Relaxed crystal structures

NaPdH2 (R-3m), relaxed in r2SCAN:
{"group": "R-3m", "cell": {"a": 3.053, "c": 15.173}, "sites": [["Na", "3a", 0, 0, 0], ["Pd", "3b", 0, 0, 0.5], ["H", "6c", 0, 0, 0.2218]]}

PdH (R-3m), relaxed in r2SCAN:
{"group": "R-3m", "cell": {"a": 2.905, "c": 15.434}, "sites": [["Pd", "3a", 0, 0, 0], ["Pd", "3b", 0, 0, 0.5], ["H", "6c", 0, 0, 0.1126]]}
